Relaxed surfaces of RbBa2Sr2Ca2H5S4 (Ccce)

Miller indices refer to the conventional cell with roughly a = 6.3 Å, b = 37.8 Å, c = 6.3 Å. A slab's termination, or an adsorbate's site, needn't be the most stable one. Unless it was free, the lattice is the bulk crystal's, which may come from another functional.

A (010) slab (4 Ba, 4 Ca, 10 H, 2 Rb, 8 S and 4 Sr atoms), relaxed in r2SCAN with the first 12 atoms held:
32
Lattice="6.2722 0 0 0 6.2724 0 0 0 32.567" pbc="T T F"
Ba 3.136 1.568 12.745
Ba 0 4.704 12.745
S 0 1.568 13
S 3.136 4.704 13
S 3.136 1.568 15.924
S 0 4.704 15.924
Sr 0 1.568 15.969
Sr 3.136 4.704 15.969
Sr 3.136 1.568 18.907
Sr 0 4.704 18.907
S 0 1.568 18.953
S 3.136 4.704 18.953
H 0 1.568 7.932
H 3.136 4.704 7.932
Rb 3.136 1.568 7.979
Rb 0 4.704 7.979
H 1.879 0.311 10.289
Ca 0 1.568 10.252
H 4.393 2.825 10.289
H 1.257 3.447 10.289
Ca 3.136 4.704 10.252
H 5.015 5.961 10.289
S 3.136 1.568 21.86
S 0 4.704 21.86
Ba 0 1.568 22.162
Ba 3.136 4.704 22.162
H 1.369 0.199 24.514
Ca 3.136 1.568 24.537
H 4.903 2.937 24.514
H 1.767 3.335 24.514
Ca 0 4.704 24.537
H 4.505 6.073 24.514

A (001) slab (8 Ba, 8 Ca, 20 H, 4 Rb, 16 S and 8 Sr atoms), relaxed in r2SCAN:
64
Lattice="6.2722 0 0 -3.1361 18.9765 0 0 0 27.8758" pbc="T T F"
H 0.931 6.983 8.267
H -0.931 11.993 8.267
H 3.136 9.488 9.044
Rb 0 9.488 9.134
S 3.176 4.426 9.161
Ba 0.019 4.557 9.191
Ca 2.94 7.129 9.195
Ca 3.332 11.848 9.195
Ba -0.019 14.419 9.191
S 3.096 14.551 9.161
S 0.012 1.464 9.409
S -0.012 17.512 9.409
Sr 3.143 1.468 9.499
Sr 3.129 17.508 9.499
H 4.808 7.195 10.527
H 1.464 11.782 10.527
H 1.888 7.153 11.133
H -1.888 11.823 11.133
S 0.007 4.468 12.315
Ca -0.023 7.2 12.311
H 0 9.488 12.325
Ca 0.023 11.776 12.311
S -0.007 14.509 12.315
Sr 0.003 1.496 12.421
S 3.139 1.544 12.434
Ba 3.144 4.795 12.365
Rb 3.136 9.488 12.355
Ba 3.128 14.181 12.365
S 3.133 17.432 12.434
Sr -0.003 17.48 12.421
H 4.458 7.128 13.714
H 1.815 11.848 13.714
H 1.321 7.128 14.162
H -1.321 11.848 14.162
S 0.003 1.544 15.441
S -0.003 17.432 15.441
Sr 3.14 1.496 15.455
Ba 0.008 4.795 15.511
Rb 0 9.488 15.521
Ba -0.008 14.181 15.511
Sr 3.133 17.48 15.455
S 3.144 4.468 15.561
Ca 3.113 7.2 15.565
H 3.136 9.488 15.551
Ca 3.159 11.776 15.565
S 3.129 14.509 15.561
H 5.025 7.153 16.742
H 1.248 11.823 16.742
H 1.672 7.195 17.349
H -1.672 11.782 17.349
Sr 0.007 1.468 18.377
Sr -0.007 17.508 18.377
S 3.148 1.464 18.466
S 3.124 17.512 18.466
S 0.04 4.426 18.715
Ba 3.155 4.557 18.684
Ca -0.196 7.129 18.681
Rb 3.136 9.488 18.741
Ca 0.196 11.848 18.681
Ba 3.117 14.419 18.684
S -0.04 14.551 18.715
H 0 9.488 18.832
H 4.067 6.983 19.609
H 2.205 11.993 19.609

A (010) slab (4 Ba, 4 Ca, 10 H, 2 Rb, 8 S and 4 Sr atoms), relaxed in r2SCAN with the first 14 atoms held:
32
Lattice="6.2722 0 0 0 6.2724 0 0 0 31.9529" pbc="T T F"
H 0 1.568 13
Rb 3.136 1.568 13
Rb 0 4.704 13
H 3.136 4.704 13
H 1.853 0.285 15.344
Ca 0 1.568 15.309
H 4.42 2.852 15.344
H 1.284 3.421 15.344
Ca 3.136 4.704 15.309
H 4.989 5.988 15.344
Ba 3.136 1.568 17.795
Ba 0 4.704 17.795
S 0 1.568 18.05
S 3.136 4.704 18.05
S 0 1.568 7.937
S 3.136 4.704 7.937
Ba 3.136 1.568 8.258
Ba 0 4.704 8.258
H 4.357 0.347 10.636
H 1.915 2.789 10.636
H 5.051 3.483 10.636
H 1.221 5.926 10.636
Ca 0 1.568 10.666
Ca 3.136 4.704 10.666
Sr 0 1.568 21.028
S 3.136 1.568 20.978
S 0 4.704 20.978
Sr 3.136 4.704 21.028
Sr 3.136 1.568 23.905
Sr 0 4.704 23.905
S 0 1.568 23.986
S 3.136 4.704 23.986

A (110) slab (8 Ba, 8 Ca, 20 H, 4 Rb, 16 S and 8 Sr atoms), relaxed in r2SCAN with the first 22 atoms held:
64
Lattice="6.2724 0 0 0 19.2338 0 0 0 28.625" pbc="T T F"
S 4.704 4.379 12.015
Ba 1.568 4.63 12.056
Ca 4.704 7.083 12.462
Rb 1.568 9.361 12.838
H 4.704 9.361 12.838
Ca 4.704 11.64 13.215
Ba 1.568 14.092 13.62
H 0.285 6.839 13.722
S 4.704 14.344 13.662
S 1.568 17.228 14.138
Sr 4.704 17.273 14.146
H 3.421 6.746 14.284
H 2.852 11.465 14.487
Sr 1.568 0.938 14.625
S 4.704 0.983 14.632
H 5.988 11.372 15.048
S 1.568 3.868 15.109
Ba 4.704 4.119 15.15
Ca 1.568 6.571 15.556
H 1.568 8.85 15.932
Rb 4.704 8.85 15.932
Ca 1.568 11.128 16.309
S 1.562 18.389 8.128
Sr 4.7 18.484 8.225
H 3.728 7.593 8.386
Sr 1.557 1.963 8.728
S 4.685 2.023 8.672
S 1.521 4.915 8.852
Ba 4.684 5.108 8.957
H 5.69 12.43 9.188
Ca 1.742 7.553 9.361
H 1.572 9.864 9.653
Rb 4.711 9.86 9.674
Ca 1.407 12.142 10.126
H 6.077 7.362 10.61
Ba 4.737 14.535 10.573
S 1.628 14.776 10.564
Sr 1.579 17.706 11.005
S 4.717 17.699 11.036
H 2.813 7.211 11.259
H 3.361 11.931 11.348
Sr 4.705 1.448 11.631
S 1.569 1.473 11.644
H 0.317 11.886 12.026
H 5.949 6.297 16.728
Ba 4.728 13.686 16.911
S 1.589 13.844 16.929
Sr 1.566 16.837 17.026
S 4.699 16.794 17.071
H 2.97 6.208 17.373
Sr 4.696 0.447 17.527
S 1.552 0.456 17.594
H 3.412 10.94 17.585
Ba 1.557 3.495 18.236
H 0.302 10.742 18.223
S 4.666 3.298 18.265
Ca 4.894 5.961 18.635
Rb 1.598 8.217 19.063
H 4.745 8.217 19.103
Ca 4.58 10.509 19.423
H 0.611 5.664 19.559
Ba 1.643 12.749 19.862
S 4.822 13.081 20.006
H 2.574 10.409 20.408
